Relaxed structures from a DFT study of the reaction SiHCl* → Si* + HCl(g) (elimination from an adsorbed fragment; the group's Cl leaves with one of its own H atoms) bridging neighbouring atoms of two dimers in one row (Ge and Ge) on otherwise clean Si(001)-2×1, with its top layer of Ge

They can include metastable forms and reference structures, such as a clean host or a free molecule. Learned potentials proposed many of the starting structures, and made any amorphous part.

A slab (Ge16H32Si97), relaxed in r2SCAN+rVV10 with the first 64 atoms held:
145
Lattice="15.3748 0 0 0 15.3748 0 0 0 25" pbc="T T F"
H 1.922 0.789 6
H 5.766 0.789 6
H 9.609 0.789 6
H 13.453 0.789 6
H 1.922 3.055 6
H 5.766 3.055 6
H 9.609 3.055 6
H 13.453 3.055 6
H 1.922 4.633 6
H 5.766 4.633 6
H 9.609 4.633 6
H 13.453 4.633 6
H 1.922 6.899 6
H 5.766 6.899 6
H 9.609 6.899 6
H 13.453 6.899 6
H 1.922 8.476 6
H 5.766 8.476 6
H 9.609 8.476 6
H 13.453 8.476 6
H 1.922 10.742 6
H 5.766 10.742 6
H 9.609 10.742 6
H 13.453 10.742 6
H 1.922 12.32 6
H 5.766 12.32 6
H 9.609 12.32 6
H 13.453 12.32 6
H 1.922 14.586 6
H 5.766 14.586 6
H 9.609 14.586 6
H 13.453 14.586 6
Si 1.922 1.922 6.968
Si 5.766 1.922 6.968
Si 9.609 1.922 6.968
Si 13.453 1.922 6.968
Si 1.922 5.766 6.968
Si 5.766 5.766 6.968
Si 9.609 5.766 6.968
Si 13.453 5.766 6.968
Si 1.922 9.609 6.968
Si 5.766 9.609 6.968
Si 9.609 9.609 6.968
Si 13.453 9.609 6.968
Si 1.922 13.453 6.968
Si 5.766 13.453 6.968
Si 9.609 13.453 6.968
Si 13.453 13.453 6.968
Si 0 1.922 8.327
Si 3.844 1.922 8.327
Si 7.687 1.922 8.327
Si 11.531 1.922 8.327
Si 0 5.766 8.327
Si 3.844 5.766 8.327
Si 7.687 5.766 8.327
Si 11.531 5.766 8.327
Si 0 9.609 8.327
Si 3.844 9.609 8.327
Si 7.687 9.609 8.327
Si 11.531 9.609 8.327
Si 0 13.453 8.327
Si 3.844 13.453 8.327
Si 7.687 13.453 8.327
Si 11.531 13.453 8.327
Si 11.536 -0.001 9.693
Si 15.327 0.001 9.684
Si 3.895 3.844 9.688
Si 7.672 3.847 9.688
Si 11.571 3.849 9.695
Si 15.359 3.843 9.682
Si 3.837 7.677 9.665
Si 7.645 7.687 9.68
Si 11.546 7.685 9.681
Si 15.325 7.686 9.68
Si 3.886 11.54 9.671
Si 7.683 11.529 9.684
Si 11.586 11.532 9.684
Si 15.368 11.535 9.678
Si 3.87 15.37 9.696
Si 7.643 15.373 9.694
Si 1.942 3.843 10.963
Si 9.618 3.857 10.99
Si 1.895 7.688 10.965
Si 9.594 7.709 10.97
Si 1.948 11.536 10.961
Si 9.642 11.549 10.974
Si 1.903 15.373 10.965
Si 9.581 15.36 10.995
Si 13.43 0.007 11.116
Si 5.793 3.834 11.129
Si 13.476 3.843 11.118
Si 5.722 7.656 11.067
Si 13.432 7.689 11.111
Si 13.49 11.547 11.107
Si 5.778 11.553 11.086
Si 5.758 15.349 11.145
Si 1.92 1.921 12.298
Si 9.604 1.927 12.317
Si 1.913 5.764 12.299
Si 9.581 5.803 12.327
Si 1.939 9.614 12.294
Si 9.669 9.625 12.31
Si 9.581 13.439 12.346
Si 1.928 13.452 12.308
Si 5.706 9.592 12.387
Si 5.766 1.909 12.525
Si 13.447 1.926 12.52
Si 5.74 5.769 12.515
Si 13.459 5.767 12.507
Si 13.495 9.62 12.486
Si 13.454 13.465 12.51
Si 5.802 13.423 12.561
Si 7.706 9.55 13.578
Si 0.072 1.796 13.791
Si 7.755 1.757 13.814
Si 3.764 2.037 13.792
Si 11.452 2.055 13.805
Si 3.755 5.624 13.796
Si 11.459 5.648 13.782
Si 0.071 5.901 13.799
Si 7.717 5.865 13.83
Si 0.097 9.494 13.779
Si 3.796 9.729 13.778
Si 11.533 9.812 13.783
Si 3.782 13.305 13.798
Si 11.463 13.333 13.787
Si 0.072 13.586 13.793
Si 7.796 13.437 13.884
Ge 0.93 3.846 14.605
Ge 8.619 3.807 14.643
Ge 2.923 7.688 14.595
Ge 10.758 7.749 14.592
Ge 0.949 11.542 14.604
Ge 2.912 15.354 14.602
Ge 10.587 15.372 14.611
Ge 8.553 11.437 15.076
Ge 8.338 7.775 15.218
Ge 0.529 0.003 15.403
Ge 3.314 3.83 15.41
Ge 11.01 3.861 15.412
Ge 0.537 7.704 15.401
Ge 3.346 11.508 15.407
Ge 11.081 11.551 15.418
Ge 8.216 15.327 15.413
Si 7.021 9.769 15.859
